Relaxed structures: Fm-3m TbN(100) on Fd-3m Ge(100)

5 cells of TbN(100) on 4 of Ge(100), with [031] along [011]; the film is strained by +2.9% and +2.9% in the plane and −1.2% along its normal. The learned potential PET-MAD placed the film on the substrate, for up to three pairs of terminations. DFT then relaxed up to 6 Å on each side of the interface, with the rest of the substrate held and the rest of the film rigid, and the same atoms of each slab alone.

The interface (64 Ge, 8 H, 45 N and 45 Tb atoms), relaxed in r2SCAN+rVV10:
162
Lattice="8.0016 0 0 0 8.0016 0 0 0 57.6" pbc="T T F"
H 1.194 2.016 6.956
H 2.812 2.007 6.961
H 5.195 2.016 6.956
H 6.813 2.007 6.961
H 1.194 6.016 6.956
H 2.812 6.008 6.961
H 5.195 6.016 6.956
H 6.813 6.008 6.961
Ge 0.005 2.009 7.9
Ge 4.006 2.009 7.9
Ge 0.005 6.01 7.9
Ge 4.006 6.01 7.9
Ge 0.003 0.008 9.278
Ge 4.004 0.008 9.278
Ge 0.003 4.009 9.278
Ge 4.004 4.009 9.278
Ge 2.004 0.005 10.687
Ge 6.004 0.005 10.687
Ge 2.004 4.005 10.687
Ge 6.004 4.005 10.687
Ge 2.001 2.005 12.108
Ge 6.002 2.005 12.108
Ge 2.001 6.005 12.108
Ge 6.002 6.005 12.108
Ge 0 2 13.524
Ge 4.001 2 13.524
Ge 0 6.001 13.524
Ge 4.001 6.001 13.524
Ge 0 0 14.939
Ge 4.001 0 14.939
Ge 0 4.001 14.939
Ge 4.001 4.001 14.939
Ge 2 0 16.353
Ge 6.001 0 16.353
Ge 2 4.001 16.353
Ge 6.001 4.001 16.353
Ge 2 2 17.768
Ge 6.001 2 17.768
Ge 2 6.001 17.768
Ge 6.001 6.001 17.768
Ge 0 2 19.182
Ge 4.001 2 19.182
Ge 0 6.001 19.182
Ge 4.001 6.001 19.182
Ge 0 0 20.597
Ge 4.001 0 20.597
Ge 0 4.001 20.597
Ge 4.001 4.001 20.597
Ge 2 0 22.011
Ge 6.001 0 22.011
Ge 2 4.001 22.011
Ge 6.001 4.001 22.011
Ge 2 2 23.426
Ge 6.001 2 23.426
Ge 2 6.001 23.426
Ge 6.001 6.001 23.426
Ge 3.959 2.04 24.806
Ge 0.041 5.962 24.804
Ge 0.054 2.019 24.905
Ge 3.944 5.983 24.901
Ge 3.89 0.076 26.216
Ge 0.096 7.922 26.218
Ge 3.899 3.943 26.332
Ge 0.096 4.063 26.335
Ge 5.992 0.017 27.396
Ge 5.997 4.025 27.542
Ge 1.995 7.983 27.888
Ge 1.998 3.991 28.041
Ge 6.215 1.945 28.82
Ge 5.766 6.108 28.838
Ge 0.934 1.832 29.296
Ge 3.071 6.131 29.308
N 1.206 1.627 31.242
N 2.813 6.308 31.249
Tb 3.837 0.836 31.293
Tb 0.181 7.069 31.298
Tb 2.01 3.955 31.382
Tb 6.804 2.406 31.501
Tb 5.239 5.405 31.486
N 6.044 0.024 31.595
N 4.367 3.18 31.564
N 7.622 4.744 31.563
N 3.58 0.734 33.708
Tb 2.805 6.38 33.749
N 0.441 7.168 33.714
Tb 1.217 1.518 33.759
N 6.841 2.353 33.848
Tb 4.38 3.142 33.84
N 2.006 3.95 33.762
Tb 7.649 4.742 33.837
N 5.175 5.567 33.829
Tb 6.006 7.936 33.824
Tb 3.611 0.75 36.227
N 1.21 1.55 36.227
Tb 6.811 2.35 36.227
N 4.411 3.15 36.227
Tb 2.01 3.95 36.227
N 7.611 4.75 36.227
Tb 5.211 5.551 36.227
N 2.81 6.351 36.227
Tb 0.41 7.151 36.227
N 6.011 7.951 36.227
N 3.611 0.75 38.656
Tb 1.21 1.55 38.656
N 6.811 2.35 38.656
Tb 4.411 3.15 38.656
N 2.01 3.95 38.656
Tb 7.611 4.75 38.656
N 5.211 5.551 38.656
Tb 2.81 6.351 38.656
N 0.41 7.151 38.656
Tb 6.011 7.951 38.656
Tb 3.611 0.75 41.085
N 1.21 1.55 41.085
Tb 6.811 2.35 41.085
N 4.411 3.15 41.085
Tb 2.01 3.95 41.085
N 7.611 4.75 41.085
Tb 5.211 5.551 41.085
N 2.81 6.351 41.085
Tb 0.41 7.151 41.085
N 6.011 7.951 41.085
N 3.611 0.75 43.514
Tb 1.21 1.55 43.514
N 6.811 2.35 43.514
Tb 4.411 3.15 43.514
N 2.01 3.95 43.514
Tb 7.611 4.75 43.514
N 5.211 5.551 43.514
Tb 2.81 6.351 43.514
N 0.41 7.151 43.514
Tb 6.011 7.951 43.514
Tb 3.611 0.75 45.943
N 1.21 1.55 45.943
Tb 6.811 2.35 45.943
N 4.411 3.15 45.943
Tb 2.01 3.95 45.943
N 7.611 4.75 45.943
Tb 5.211 5.551 45.943
N 2.81 6.351 45.943
Tb 0.41 7.151 45.943
N 6.011 7.951 45.943
N 3.607 0.749 48.376
Tb 1.212 1.548 48.36
N 6.808 2.349 48.376
Tb 4.413 3.148 48.36
N 2.007 3.95 48.376
Tb 7.613 4.749 48.36
N 5.208 5.55 48.376
Tb 2.812 6.349 48.36
N 0.407 7.15 48.376
Tb 6.013 7.949 48.36
Tb 3.611 0.744 50.688
N 1.203 1.547 50.665
Tb 6.812 2.345 50.688
N 4.404 3.147 50.665
Tb 2.011 3.945 50.688
N 7.604 4.747 50.665
Tb 5.212 5.545 50.688
N 2.804 6.348 50.665
Tb 0.411 7.146 50.688
N 6.004 7.948 50.665

The strained slab of Fm-3m TbN(100) alone (45 N and 45 Tb atoms), relaxed in r2SCAN+rVV10:
90
Lattice="8.0016 0 0 0 8.0016 0 0 0 33.6" pbc="T T F"
Tb 3.607 0.754 7.158
N 1.196 1.565 7.201
Tb 6.807 2.355 7.158
N 4.398 3.166 7.201
Tb 2.006 3.955 7.158
N 7.598 4.765 7.201
Tb 5.206 5.555 7.158
N 2.796 6.366 7.201
Tb 0.406 7.155 7.158
N 5.996 7.965 7.201
N 3.604 0.758 9.483
Tb 1.203 1.556 9.509
N 6.805 2.358 9.484
Tb 4.404 3.156 9.51
N 2.003 3.959 9.484
Tb 7.605 4.757 9.51
N 5.204 5.559 9.484
Tb 2.804 6.357 9.51
N 0.403 7.159 9.483
Tb 6.004 7.957 9.509
Tb 3.604 0.758 11.941
N 1.204 1.558 11.941
Tb 6.805 2.358 11.941
N 4.404 3.159 11.941
Tb 2.004 3.959 11.941
N 7.605 4.759 11.941
Tb 5.204 5.559 11.941
N 2.804 6.359 11.941
Tb 0.403 7.159 11.941
N 6.004 7.96 11.941
N 3.604 0.758 14.371
Tb 1.204 1.558 14.371
N 6.805 2.358 14.371
Tb 4.404 3.159 14.371
N 2.004 3.959 14.371
Tb 7.605 4.759 14.371
N 5.204 5.559 14.371
Tb 2.804 6.359 14.371
N 0.403 7.159 14.371
Tb 6.004 7.96 14.371
Tb 3.604 0.758 16.8
N 1.204 1.558 16.8
Tb 6.805 2.358 16.8
N 4.404 3.159 16.8
Tb 2.004 3.959 16.8
N 7.605 4.759 16.8
Tb 5.204 5.559 16.8
N 2.804 6.359 16.8
Tb 0.403 7.159 16.8
N 6.004 7.96 16.8
N 3.604 0.758 19.229
Tb 1.204 1.558 19.229
N 6.805 2.358 19.229
Tb 4.404 3.159 19.229
N 2.004 3.959 19.229
Tb 7.605 4.759 19.229
N 5.204 5.559 19.229
Tb 2.804 6.359 19.229
N 0.403 7.159 19.229
Tb 6.004 7.96 19.229
Tb 3.604 0.758 21.658
N 1.204 1.558 21.658
Tb 6.805 2.358 21.658
N 4.404 3.159 21.658
Tb 2.004 3.959 21.658
N 7.605 4.759 21.658
Tb 5.204 5.559 21.658
N 2.804 6.359 21.658
Tb 0.403 7.159 21.658
N 6.004 7.96 21.658
N 3.601 0.757 24.091
Tb 1.206 1.556 24.075
N 6.801 2.358 24.091
Tb 4.406 3.157 24.075
N 2 3.958 24.091
Tb 7.607 4.757 24.075
N 5.201 5.558 24.091
Tb 2.806 6.357 24.075
N 0.4 7.159 24.091
Tb 6.006 7.958 24.075
Tb 3.605 0.753 26.403
N 1.197 1.555 26.38
Tb 6.805 2.353 26.403
N 4.397 3.155 26.38
Tb 2.004 3.954 26.403
N 7.598 4.756 26.38
Tb 5.205 5.554 26.403
N 2.797 6.356 26.38
Tb 0.404 7.154 26.403
N 5.998 7.957 26.38
